Relaxed structures from a DFT study of Si substituting for Ru at the coincidence interface of RuAl(110) with Ta-terminated WC-type TaN(0001)

They can include metastable forms and reference structures, such as a clean host or a free molecule. Learned potentials proposed many of the starting structures, and made any amorphous part.

A periodic cell (Al72N60Ru71SiTa80), relaxed in r2SCAN with the first 64 atoms held:
284
Lattice="5.9655 8.4365 0 -11.931 8.4365 0 0.6049 -0.4314 24.0188" pbc="T T T"
Ru -0.198 3.877 0.05
Ru 2.674 3.873 0.046
Ru -9.371 7.977 0.029
Ru 2.785 8.096 0.05
Ru 5.657 8.091 0.046
Ru -6.388 12.195 0.029
Ru -3.021 3.96 0.136
Ru -6.536 7.944 0.085
Ru -0.039 8.178 0.136
Ru -3.553 12.163 0.085
Al -7.869 5.762 0.229
Al -4.887 9.981 0.229
Al 1.196 1.733 0.281
Al -4.742 5.963 0.293
Al 4.179 5.951 0.281
Al -1.648 6.105 0.28
Al -1.759 10.181 0.293
Al 1.334 10.323 0.28
Al -1.744 1.773 0.514
Al 1.239 5.992 0.514
Al -7.832 10.123 0.498
Al -4.849 14.341 0.498
N -7.121 5.087 20.329
N -4.138 9.305 20.329
N 0.288 2.91 20.411
N 2.993 4.179 20.408
N -2.124 4.574 20.388
N 0.577 5.854 20.417
N -4.454 6.329 20.361
N -9.497 6.762 20.38
N 3.271 7.128 20.411
N -1.829 7.568 20.38
N -6.803 8.029 20.374
N 5.976 8.397 20.408
N 0.858 8.792 20.388
N -9.223 9.69 20.395
N 3.56 10.072 20.417
N -1.472 10.547 20.361
N -6.514 10.981 20.38
N 1.154 11.786 20.38
N -3.82 12.247 20.374
N -6.24 13.908 20.395
Ta -5.48 4.962 21.841
Ta -7.744 6.663 21.811
Ta -5.074 7.925 21.828
Ta -2.498 9.18 21.841
Ta -4.761 10.881 21.811
Ta -2.091 12.143 21.828
Ta -0.699 1.495 21.908
Ta 2.005 2.802 21.868
Ta -3.192 3.158 21.86
Ta -0.463 4.375 21.855
Ta 2.284 5.713 21.908
Ta -2.798 6.119 21.855
Ta 4.987 7.02 21.868
Ta -0.21 7.376 21.86
Ta -10.173 8.265 21.854
Ta 2.52 8.593 21.855
Ta -7.499 9.578 21.879
Ta 0.185 10.337 21.855
Ta -7.19 12.484 21.854
Ta -4.517 13.796 21.879
Ru -2.602 7.623 24.012
Ru 0.381 11.841 24.012
Al -4.742 3.882 2.291
Ru -6.284 5.932 2.283
Ru -3.245 5.973 2.32
Al -10.756 8.017 2.337
Al -4.779 8.022 2.271
Al -1.757 8.099 2.287
Ru -6.263 10.116 2.332
Ru -3.298 10.151 2.279
Ru -0.261 10.192 2.321
Al -7.773 12.236 2.333
Al -1.795 12.242 2.271
Ru -3.281 14.335 2.336
Ru -0.247 1.738 2.405
Al -1.725 3.862 2.387
Al 1.208 3.878 2.355
Ru -0.291 5.988 2.383
Ru 2.738 5.956 2.408
Al -7.818 8.03 2.363
Al 1.26 8.078 2.393
Al 4.191 8.096 2.358
Ru -9.308 10.162 2.385
Ru 2.689 10.204 2.381
Al -4.832 12.249 2.362
Ru -6.326 14.381 2.39
Al -7.751 5.932 4.45
Al -4.772 5.943 4.436
Ru -9.262 8.043 4.44
Ru -6.257 8.036 4.416
Ru -3.27 8.049 4.409
Al -4.759 10.148 4.432
Al -7.755 10.15 4.449
Al -1.788 10.162 4.431
Ru -6.277 12.262 4.433
Ru -3.271 12.259 4.416
Ru -0.291 12.269 4.415
Al -1.794 1.742 4.489
Al 1.191 1.737 4.521
Ru 2.69 3.845 4.454
Ru -3.276 3.853 4.454
Ru -0.298 3.856 4.473
Al -1.784 5.959 4.503
Al 1.2 5.961 4.511
Al 4.173 5.955 4.538
Ru -0.291 8.069 4.455
Ru 2.689 8.069 4.484
Ru 5.672 8.058 4.462
Al 1.199 10.177 4.501
Al -4.771 14.368 4.466
Al 1.179 3.843 6.545
Al -7.768 8.05 6.511
Al -4.767 8.032 6.523
Ru -6.244 10.148 6.529
Ru -3.288 10.144 6.547
Al -7.737 12.286 6.547
Al -4.774 12.27 6.497
Al -1.792 12.258 6.535
Ru -0.328 1.736 6.574
Al -4.77 3.823 6.559
Al -1.787 3.851 6.611
Ru -6.272 5.929 6.558
Ru -3.286 5.93 6.591
Ru -0.293 5.956 6.627
Ru 2.677 5.954 6.619
Al -1.788 8.041 6.552
Al -10.711 8.066 6.564
Al 1.193 8.064 6.611
Al 4.169 8.056 6.572
Ru -9.221 10.183 6.567
Ru -0.305 10.153 6.583
Ru 2.693 10.173 6.621
Ru -6.242 14.395 6.585
Ru -3.274 14.382 6.573
Al 1.201 1.731 8.533
Al -4.835 5.903 8.645
Ru -6.317 8.048 8.627
Al -1.866 10.136 8.638
Al -7.703 10.204 8.588
Ru -6.234 12.264 8.646
Ru -3.347 12.255 8.63
Al -1.739 1.771 8.747
Ru -0.236 3.851 8.743
Ru 2.663 3.862 8.669
Al -7.773 5.905 8.675
Al -1.794 5.908 8.747
Al 4.231 5.966 8.654
Ru -3.289 8.003 8.667
Ru -9.192 8.111 8.735
Ru 2.719 8.099 8.739
Ru 5.683 8.09 8.675
Al -4.796 10.12 8.658
Al 1.18 10.134 8.742
Ru -0.303 12.215 8.678
Al -4.743 14.403 8.673
Ru -3.291 3.813 8.755
Al 1.207 6.014 8.759
Ru -0.332 8.059 8.75
Al -4.838 7.99 10.513
Al -1.878 12.217 10.512
Al -7.739 12.326 10.539
Al -10.781 7.927 10.569
Al 1.21 8.092 10.746
Al -4.773 12.262 10.743
Al -4.875 3.626 10.79
Al -1.729 3.838 10.751
Al 1.306 4.088 10.796
Al -7.632 7.94 10.764
Al -1.93 7.871 10.785
Al 4.317 8.203 10.767
Ru 0.238 1.821 10.933
Ru -3.544 5.822 10.926
Ru 2.925 6.067 10.901
Si -9.17 10 10.907
Ru -0.612 10.053 10.94
Ru -6.362 5.797 10.988
Ru -0.26 5.971 11.041
Ru -3.463 10.08 10.98
Ru -6.404 10.191 10.953
Ru 2.793 10.161 11.029
Ru -6.193 14.358 10.988
Ru -3.279 14.4 10.98
Ta -5.125 7.884 13.145
Ta -2.127 12.109 13.148
Ta -0.776 1.471 13.187
Ta 1.962 2.714 13.232
Ta -3.08 3.265 13.208
Ta -0.402 4.427 13.212
Ta -5.354 4.965 13.223
Ta 2.194 5.684 13.217
Ta -2.682 6.226 13.205
Ta -7.795 6.584 13.194
Ta 4.904 6.914 13.209
Ta -0.106 7.486 13.209
Ta -10.224 8.267 13.162
Ta 2.582 8.648 13.202
Ta -2.382 9.193 13.219
Ta -7.569 9.555 13.199
Ta 0.303 10.438 13.205
Ta -4.819 10.796 13.182
Ta -7.253 12.477 13.177
Ta -4.563 13.766 13.178
N -7.108 5.075 14.649
N -6.838 8.015 14.64
N 5.948 8.393 14.643
N -4.132 9.297 14.646
N -6.553 10.94 14.645
N -3.855 12.225 14.634
N -6.272 13.886 14.65
N -3.571 15.151 14.64
N 0.281 2.888 14.672
N -4.73 3.388 14.709
N 2.966 4.173 14.663
N -2.06 4.629 14.688
N 0.562 5.874 14.681
N -4.415 6.342 14.654
N 3.25 7.104 14.68
N -1.752 7.611 14.705
N 0.92 8.848 14.69
N -9.256 9.665 14.671
N 3.552 10.09 14.669
N -1.432 10.555 14.654
Ta -0.7 1.506 16.091
Ta 1.986 2.776 16.096
Ta -3.066 3.217 16.099
Ta -0.394 4.464 16.101
Ta -5.441 4.924 16.086
Ta 2.279 5.725 16.102
Ta -2.759 6.184 16.092
Ta -7.836 6.606 16.068
Ta 4.966 6.996 16.087
Ta -0.085 7.437 16.1
Ta -5.143 7.879 16.055
Ta -10.242 8.266 16.068
Ta 2.588 8.683 16.098
Ta -2.46 9.144 16.084
Ta -7.546 9.546 16.079
Ta 0.224 10.401 16.092
Ta -4.853 10.825 16.065
Ta -2.16 12.096 16.054
Ta -7.259 12.485 16.074
Ta -4.564 13.761 16.071
N 0.296 2.912 17.541
N 2.986 4.187 17.537
N -2.082 4.613 17.536
N -7.14 5.06 17.504
N 0.599 5.869 17.543
N -4.455 6.329 17.514
N 3.279 7.131 17.541
N -1.778 7.579 17.53
N -6.837 8.017 17.508
N 5.97 8.405 17.531
N 0.901 8.832 17.536
N -4.158 9.278 17.503
N -9.236 9.677 17.527
N 3.584 10.087 17.538
N -1.473 10.547 17.514
N -6.551 10.955 17.515
N 1.206 11.797 17.53
N -3.855 12.235 17.505
N -6.253 13.896 17.522
N -3.57 15.174 17.512
Ta -7.831 6.615 18.941
Ta -5.144 7.88 18.943
Ta -4.848 10.834 18.941
Ta -2.161 12.099 18.942
Ta -0.7 1.506 18.995
Ta 1.992 2.782 18.979
Ta -3.087 3.194 18.976
Ta -0.405 4.46 18.983
Ta -5.45 4.918 18.953
Ta 2.282 5.725 18.998
Ta -2.779 6.162 18.965
Ta 4.976 7.001 18.976
Ta -0.105 7.413 18.977
Ta -10.228 8.283 18.966
Ta 2.579 8.679 18.982
Ta -2.468 9.137 18.953
Ta -7.534 9.562 18.971
Ta 0.204 10.38 18.966
Ta -7.245 12.502 18.967
Ta -4.551 13.78 18.969

A periodic cell (Al72N60Ru71SiTa80), relaxed in r2SCAN with the first 64 atoms held:
284
Lattice="5.9655 8.4365 0 -11.931 8.4365 0 0.6049 -0.4314 24.0188" pbc="T T T"
Ru -0.198 3.877 0.05
Ru 2.674 3.873 0.046
Ru -9.371 7.977 0.029
Ru 2.785 8.096 0.05
Ru 5.657 8.091 0.046
Ru -6.388 12.195 0.029
Ru -3.021 3.96 0.136
Ru -6.536 7.944 0.085
Ru -0.039 8.178 0.136
Ru -3.553 12.163 0.085
Al -7.869 5.762 0.229
Al -4.887 9.981 0.229
Al 1.196 1.733 0.281
Al -4.742 5.963 0.293
Al 4.179 5.951 0.281
Al -1.648 6.105 0.28
Al -1.759 10.181 0.293
Al 1.334 10.323 0.28
Al -1.744 1.773 0.514
Al 1.239 5.992 0.514
Al -7.832 10.123 0.498
Al -4.849 14.341 0.498
N -7.121 5.087 20.329
N -4.138 9.305 20.329
N 0.288 2.91 20.411
N 2.993 4.179 20.408
N -2.124 4.574 20.388
N 0.577 5.854 20.417
N -4.454 6.329 20.361
N -9.497 6.762 20.38
N 3.271 7.128 20.411
N -1.829 7.568 20.38
N -6.803 8.029 20.374
N 5.976 8.397 20.408
N 0.858 8.792 20.388
N -9.223 9.69 20.395
N 3.56 10.072 20.417
N -1.472 10.547 20.361
N -6.514 10.981 20.38
N 1.154 11.786 20.38
N -3.82 12.247 20.374
N -6.24 13.908 20.395
Ta -5.48 4.962 21.841
Ta -7.744 6.663 21.811
Ta -5.074 7.925 21.828
Ta -2.498 9.18 21.841
Ta -4.761 10.881 21.811
Ta -2.091 12.143 21.828
Ta -0.699 1.495 21.908
Ta 2.005 2.802 21.868
Ta -3.192 3.158 21.86
Ta -0.463 4.375 21.855
Ta 2.284 5.713 21.908
Ta -2.798 6.119 21.855
Ta 4.987 7.02 21.868
Ta -0.21 7.376 21.86
Ta -10.173 8.265 21.854
Ta 2.52 8.593 21.855
Ta -7.499 9.578 21.879
Ta 0.185 10.337 21.855
Ta -7.19 12.484 21.854
Ta -4.517 13.796 21.879
Ru -2.602 7.623 24.012
Ru 0.381 11.841 24.012
Al -4.747 8.027 2.23
Al -4.748 3.882 2.29
Ru -6.281 5.936 2.278
Ru -3.241 5.968 2.32
Al -10.752 8.018 2.319
Al -7.83 8.031 2.343
Al -1.762 8.103 2.288
Al 4.165 8.092 2.327
Ru -6.262 10.118 2.333
Ru -3.298 10.162 2.283
Ru -0.262 10.189 2.321
Al -7.77 12.237 2.339
Al -1.79 12.244 2.271
Ru -3.283 14.331 2.336
Ru -0.247 1.738 2.411
Al -1.718 3.861 2.39
Al 1.205 3.879 2.361
Ru 2.731 5.949 2.412
Ru -0.292 5.991 2.386
Al 1.259 8.078 2.388
Ru -9.312 10.171 2.388
Ru 2.688 10.21 2.384
Al -4.84 12.252 2.367
Ru -6.327 14.383 2.39
Ru -6.205 8.04 4.333
Ru -3.274 3.852 4.446
Al -7.749 5.939 4.445
Al -4.766 5.933 4.435
Ru -9.265 8.048 4.421
Ru -3.272 8.054 4.41
Ru 5.63 8.062 4.398
Al -1.793 10.168 4.438
Ru -6.28 12.269 4.447
Ru -3.271 12.277 4.423
Ru -0.299 12.271 4.417
Al 1.19 1.738 4.547
Al -1.79 1.751 4.512
Ru 2.686 3.826 4.47
Ru -0.291 3.856 4.487
Al 4.161 5.947 4.542
Al -1.787 5.96 4.507
Al 1.202 5.957 4.514
Ru -0.293 8.071 4.451
Ru 2.68 8.077 4.478
Al -7.753 10.154 4.461
Al -4.76 10.17 4.453
Al 1.192 10.182 4.505
Al -4.774 14.376 4.474
Al -7.609 8.048 6.292
Al -10.855 8.067 6.4
Al -4.767 3.825 6.548
Al -4.794 8.045 6.52
Al -4.753 12.291 6.5
Al -1.811 12.272 6.54
Ru -0.31 1.749 6.624
Al 1.207 3.835 6.575
Al -1.808 3.855 6.601
Ru -6.274 5.923 6.56
Ru -3.297 5.946 6.59
Ru -0.293 5.953 6.625
Ru 2.669 5.962 6.623
Al -1.793 8.043 6.554
Al 1.182 8.071 6.611
Al 4.17 8.069 6.553
Ru -3.291 10.149 6.562
Ru -6.262 10.168 6.57
Ru -0.315 10.16 6.591
Ru 2.685 10.176 6.623
Al -7.768 12.275 6.56
Ru -6.25 14.397 6.593
Ru -9.22 10.04 6.679
Ru -3.271 14.508 6.662
Si -9.117 8.048 8.291
Al -4.866 5.918 8.647
Ru -6.526 8.048 8.642
Ru -6.216 12.288 8.632
Al 1.2 1.836 8.67
Ru -0.292 3.899 8.722
Ru 2.684 3.869 8.696
Al -7.721 5.795 8.7
Al -1.826 5.934 8.744
Al 4.237 5.977 8.666
Ru -3.336 8.008 8.666
Ru 2.732 8.089 8.726
Ru 5.736 8.098 8.655
Al -4.809 10.123 8.673
Al -1.875 10.126 8.654
Al 1.193 10.121 8.746
Al -7.698 10.299 8.717
Ru -0.292 12.19 8.675
Ru -3.344 12.27 8.655
Al -4.784 14.361 8.7
Al -1.768 1.783 8.761
Ru -3.314 3.837 8.75
Al 1.213 6.006 8.763
Ru -0.338 8.051 8.75
Al -4.912 8.011 10.488
Al -10.616 8.105 10.486
Al -1.852 12.196 10.529
Al -7.699 12.353 10.545
Al 1.219 8.077 10.738
Al -4.889 3.641 10.797
Al -1.773 3.863 10.75
Al 1.285 4.022 10.77
Al -1.947 7.875 10.782
Al -7.78 8.055 10.83
Al 4.329 8.21 10.757
Al -4.803 12.257 10.755
Ru -0.028 1.831 10.9
Ru -3.584 5.847 10.928
Ru 2.94 6.076 10.918
Ru -0.578 10.038 10.938
Ru -6.416 5.864 10.991
Ru -0.254 5.966 11.041
Ru -3.431 10.074 10.986
Ru -9.173 10.237 11.012
Ru -6.307 10.188 10.98
Ru 2.763 10.155 11.042
Ru -3.311 14.378 11.005
Ru -6.135 14.456 10.975
Ta -5.116 7.899 13.143
Ta -10.236 8.249 13.135
Ta -0.801 1.468 13.205
Ta 1.935 2.698 13.203
Ta -3.09 3.266 13.212
Ta -0.413 4.425 13.21
Ta -5.351 4.968 13.226
Ta 2.185 5.684 13.216
Ta -2.687 6.222 13.204
Ta -7.78 6.571 13.204
Ta 4.908 6.914 13.209
Ta -0.107 7.478 13.209
Ta 2.574 8.643 13.205
Ta -2.374 9.189 13.223
Ta -7.536 9.569 13.199
Ta 0.302 10.44 13.212
Ta -4.798 10.802 13.19
Ta -2.121 12.099 13.161
Ta -7.251 12.481 13.162
Ta -4.545 13.775 13.183
N -6.832 8.012 14.643
N 5.95 8.387 14.644
N -9.254 9.666 14.649
N -6.546 10.941 14.645
N -3.847 12.227 14.646
N -3.564 15.158 14.641
N 0.267 2.882 14.677
N -4.732 3.389 14.712
N 2.969 4.172 14.658
N -2.066 4.628 14.691
N -7.105 5.075 14.657
N 0.559 5.869 14.684
N -4.413 6.341 14.654
N 3.247 7.101 14.68
N -1.752 7.607 14.708
N 0.917 8.846 14.692
N -4.124 9.295 14.651
N 3.543 10.086 14.681
N -1.429 10.555 14.661
N -6.266 13.888 14.651
Ta -0.703 1.502 16.095
Ta 1.983 2.775 16.088
Ta -3.068 3.215 16.102
Ta -0.397 4.461 16.101
Ta -5.441 4.925 16.089
Ta 2.279 5.72 16.101
Ta -2.759 6.182 16.093
Ta -7.835 6.608 16.071
Ta 4.966 6.994 16.087
Ta -0.086 7.434 16.101
Ta -5.142 7.88 16.056
Ta -10.241 8.265 16.061
Ta 2.586 8.679 16.1
Ta -2.459 9.142 16.088
Ta -7.546 9.545 16.075
Ta 0.224 10.399 16.096
Ta -4.851 10.826 16.069
Ta -2.159 12.097 16.061
Ta -7.257 12.484 16.067
Ta -4.562 13.763 16.073
N 0.296 2.91 17.541
N 2.987 4.186 17.534
N -2.082 4.612 17.538
N -7.139 5.06 17.507
N 0.598 5.867 17.543
N -4.455 6.329 17.516
N -9.534 6.738 17.512
N 3.279 7.129 17.541
N -1.778 7.578 17.532
N -6.837 8.017 17.509
N 5.97 8.404 17.531
N 0.901 8.83 17.538
N -4.157 9.278 17.506
N -9.237 9.676 17.522
N 3.582 10.085 17.542
N -1.472 10.546 17.517
N -6.551 10.956 17.514
N 1.206 11.796 17.533
N -3.854 12.235 17.509
N -6.252 13.895 17.523
Ta -7.831 6.616 18.942
Ta -5.144 7.88 18.944
Ta -4.848 10.834 18.941
Ta -2.161 12.099 18.944
Ta -0.7 1.505 18.995
Ta 1.992 2.781 18.976
Ta -3.087 3.194 18.978
Ta -0.404 4.459 18.983
Ta -5.45 4.919 18.955
Ta 2.282 5.724 18.997
Ta -2.779 6.162 18.966
Ta 4.975 7 18.976
Ta -0.105 7.412 18.977
Ta -10.228 8.283 18.964
Ta 2.578 8.678 18.983
Ta -2.467 9.136 18.955
Ta -7.534 9.562 18.97
Ta 0.204 10.38 18.967
Ta -7.245 12.502 18.965
Ta -4.551 13.78 18.969

A periodic cell (Al72N60Ru71SiTa80), relaxed in r2SCAN with the first 64 atoms held:
284
Lattice="5.9655 8.4365 0 -11.931 8.4365 0 0.6049 -0.4314 24.0188" pbc="T T T"
Ru -0.198 3.877 0.05
Ru 2.674 3.873 0.046
Ru -9.371 7.977 0.029
Ru 2.785 8.096 0.05
Ru 5.657 8.091 0.046
Ru -6.388 12.195 0.029
Ru -3.021 3.96 0.136
Ru -6.536 7.944 0.085
Ru -0.039 8.178 0.136
Ru -3.553 12.163 0.085
Al -7.869 5.762 0.229
Al -4.887 9.981 0.229
Al 1.196 1.733 0.281
Al -4.742 5.963 0.293
Al 4.179 5.951 0.281
Al -1.648 6.105 0.28
Al -1.759 10.181 0.293
Al 1.334 10.323 0.28
Al -1.744 1.773 0.514
Al 1.239 5.992 0.514
Al -7.832 10.123 0.498
Al -4.849 14.341 0.498
N -7.121 5.087 20.329
N -4.138 9.305 20.329
N 0.288 2.91 20.411
N 2.993 4.179 20.408
N -2.124 4.574 20.388
N 0.577 5.854 20.417
N -4.454 6.329 20.361
N -9.497 6.762 20.38
N 3.271 7.128 20.411
N -1.829 7.568 20.38
N -6.803 8.029 20.374
N 5.976 8.397 20.408
N 0.858 8.792 20.388
N -9.223 9.69 20.395
N 3.56 10.072 20.417
N -1.472 10.547 20.361
N -6.514 10.981 20.38
N 1.154 11.786 20.38
N -3.82 12.247 20.374
N -6.24 13.908 20.395
Ta -5.48 4.962 21.841
Ta -7.744 6.663 21.811
Ta -5.074 7.925 21.828
Ta -2.498 9.18 21.841
Ta -4.761 10.881 21.811
Ta -2.091 12.143 21.828
Ta -0.699 1.495 21.908
Ta 2.005 2.802 21.868
Ta -3.192 3.158 21.86
Ta -0.463 4.375 21.855
Ta 2.284 5.713 21.908
Ta -2.798 6.119 21.855
Ta 4.987 7.02 21.868
Ta -0.21 7.376 21.86
Ta -10.173 8.265 21.854
Ta 2.52 8.593 21.855
Ta -7.499 9.578 21.879
Ta 0.185 10.337 21.855
Ta -7.19 12.484 21.854
Ta -4.517 13.796 21.879
Ru -2.602 7.623 24.012
Ru 0.381 11.841 24.012
Al -4.731 3.884 2.29
Ru -6.279 5.927 2.28
Ru -3.237 5.975 2.319
Al -10.781 8.017 2.299
Al -7.807 8.028 2.345
Al -4.78 8.024 2.251
Al -1.726 8.108 2.258
Ru -6.26 10.123 2.334
Ru -3.294 10.152 2.281
Ru -0.252 10.203 2.32
Al -7.772 12.236 2.336
Al -1.794 12.243 2.274
Ru -3.281 14.336 2.333
Ru -0.244 1.743 2.411
Al -1.719 3.864 2.389
Al 1.219 3.882 2.358
Ru -0.282 5.989 2.385
Ru 2.74 5.962 2.411
Al 1.268 8.086 2.387
Al 4.198 8.095 2.356
Ru -9.309 10.165 2.387
Ru 2.7 10.206 2.387
Al -4.826 12.247 2.371
Ru -6.323 14.372 2.393
Ru -3.223 8.056 4.343
Al -7.747 5.931 4.447
Al -4.759 5.949 4.439
Ru -9.306 8.044 4.363
Ru -6.247 8.036 4.396
Ru -0.269 8.074 4.449
Al -1.766 10.175 4.438
Ru -6.276 12.244 4.45
Ru -3.264 12.252 4.423
Ru -0.278 12.29 4.419
Al -1.768 1.749 4.516
Al 1.194 1.752 4.541
Ru 2.704 3.845 4.465
Ru -3.264 3.858 4.456
Ru -0.28 3.861 4.475
Al -1.764 5.958 4.503
Al 1.218 5.964 4.515
Al 4.185 5.954 4.543
Ru 2.704 8.08 4.48
Ru 5.678 8.062 4.46
Al -7.749 10.147 4.459
Al -4.759 10.148 4.456
Al 1.208 10.188 4.505
Al -4.771 14.351 4.468
Al -7.879 8.041 6.297
Al -4.633 8.04 6.357
Al -10.692 8.068 6.548
Al -1.77 8.051 6.532
Al -4.779 12.242 6.503
Al -1.755 12.27 6.533
Ru -0.28 1.745 6.622
Al -4.77 3.846 6.554
Al -1.764 3.849 6.601
Al 1.206 3.858 6.568
Ru -3.264 5.937 6.589
Ru -0.273 5.965 6.624
Ru 2.7 5.97 6.623
Al 1.209 8.073 6.61
Al 4.197 8.076 6.574
Ru -3.27 10.148 6.564
Ru -9.204 10.183 6.589
Ru -0.282 10.164 6.591
Ru 2.706 10.186 6.623
Al -7.715 12.281 6.569
Ru -6.223 14.397 6.591
Ru -3.263 14.361 6.57
Ru -6.265 6.055 6.653
Ru -6.26 10.019 6.668
Si -6.358 8.042 8.275
Al -4.764 5.832 8.647
Ru -3.35 8.004 8.65
Ru -8.969 8.057 8.638
Al -1.844 10.132 8.646
Ru -3.314 12.259 8.626
Al 1.3 1.757 8.662
Ru -3.269 3.803 8.739
Ru -0.249 3.87 8.733
Ru 2.695 3.913 8.676
Al -7.783 5.813 8.708
Al -1.791 5.914 8.745
Al 4.273 5.987 8.67
Ru -0.334 8.052 8.741
Ru 2.74 8.093 8.732
Ru 5.739 8.098 8.668
Al 1.198 10.127 8.744
Al -4.738 10.194 8.691
Al -7.757 10.307 8.727
Ru -0.28 12.229 8.699
Ru -6.192 12.276 8.664
Al -4.709 14.425 8.687
Al -1.728 1.762 8.759
Al 1.219 6.012 8.759
Al -4.92 8.02 10.471
Al -10.606 8.107 10.501
Al -1.856 12.2 10.532
Al -7.715 12.37 10.548
Al 1.215 8.087 10.736
Al -4.831 3.623 10.79
Al -1.756 3.862 10.751
Al 1.34 4.011 10.78
Al -1.919 7.874 10.773
Al -7.683 8.075 10.813
Al 4.368 8.214 10.764
Al -4.694 12.31 10.756
Ru -0.007 1.85 10.914
Ru -3.567 5.864 10.905
Ru 2.95 6.106 10.924
Ru -0.568 10.049 10.927
Ru -6.337 5.813 11.017
Ru -0.228 5.96 11.039
Ru -3.421 10.048 10.961
Ru 2.789 10.148 11.045
Ru -9.109 10.205 10.988
Ru -6.239 10.285 11.031
Ru -6.122 14.438 10.993
Ru -3.231 14.436 10.977
Ta -5.135 7.898 13.132
Ta -10.249 8.254 13.147
Ta -0.806 1.472 13.205
Ta 1.926 2.695 13.213
Ta -3.092 3.266 13.213
Ta -0.414 4.423 13.208
Ta -5.379 4.961 13.217
Ta 2.181 5.687 13.216
Ta -2.693 6.225 13.199
Ta -7.798 6.595 13.199
Ta 4.901 6.909 13.214
Ta -0.112 7.479 13.208
Ta 2.57 8.641 13.203
Ta -2.391 9.187 13.216
Ta -7.549 9.562 13.202
Ta 0.289 10.441 13.208
Ta -4.813 10.82 13.193
Ta -2.16 12.098 13.159
Ta -7.272 12.479 13.162
Ta -4.559 13.777 13.19
N -4.427 6.339 14.644
N -6.841 8.015 14.647
N 5.943 8.388 14.648
N -4.136 9.295 14.645
N -6.555 10.943 14.649
N -3.571 15.158 14.645
N 0.258 2.884 14.68
N -4.74 3.387 14.71
N 2.96 4.171 14.659
N -2.073 4.629 14.689
N -7.119 5.075 14.653
N 0.552 5.869 14.683
N 3.24 7.102 14.683
N -1.76 7.606 14.703
N 0.909 8.847 14.689
N -9.259 9.671 14.655
N 3.536 10.088 14.682
N -1.441 10.553 14.657
N -3.86 12.234 14.653
N -6.276 13.889 14.657
Ta -0.71 1.502 16.097
Ta 1.976 2.776 16.091
Ta -3.075 3.216 16.101
Ta -0.404 4.462 16.1
Ta -5.448 4.924 16.086
Ta 2.273 5.721 16.101
Ta -2.767 6.182 16.088
Ta -7.84 6.608 16.071
Ta 4.96 6.995 16.09
Ta -0.093 7.434 16.099
Ta -5.148 7.88 16.053
Ta -10.247 8.266 16.065
Ta 2.579 8.68 16.1
Ta -2.466 9.142 16.084
Ta -7.552 9.547 16.078
Ta 0.217 10.399 16.093
Ta -4.858 10.826 16.071
Ta -2.165 12.097 16.06
Ta -7.264 12.486 16.07
Ta -4.569 13.766 16.076
N 0.291 2.911 17.542
N 2.982 4.186 17.536
N -2.087 4.613 17.537
N -7.144 5.06 17.506
N 0.593 5.868 17.543
N -4.46 6.329 17.513
N 3.274 7.129 17.542
N -1.783 7.578 17.529
N -6.84 8.017 17.509
N 5.965 8.405 17.534
N 0.896 8.831 17.537
N -4.161 9.278 17.504
N -9.241 9.677 17.525
N 3.577 10.086 17.542
N -1.477 10.546 17.515
N -6.555 10.957 17.515
N 1.2 11.797 17.531
N -3.859 12.236 17.51
N -6.257 13.896 17.525
N -3.573 15.175 17.514
Ta -7.832 6.616 18.942
Ta -5.146 7.88 18.942
Ta -4.85 10.834 18.942
Ta -2.163 12.098 18.944
Ta -0.703 1.506 18.996
Ta 1.99 2.782 18.977
Ta -3.09 3.194 18.977
Ta -0.407 4.46 18.982
Ta -5.452 4.918 18.953
Ta 2.28 5.724 18.997
Ta -2.781 6.162 18.965
Ta 4.973 7 18.977
Ta -0.108 7.412 18.977
Ta -10.23 8.283 18.965
Ta 2.576 8.678 18.983
Ta -2.47 9.136 18.953
Ta -7.536 9.562 18.971
Ta 0.202 10.38 18.966
Ta -7.248 12.502 18.967
Ta -4.553 13.78 18.971
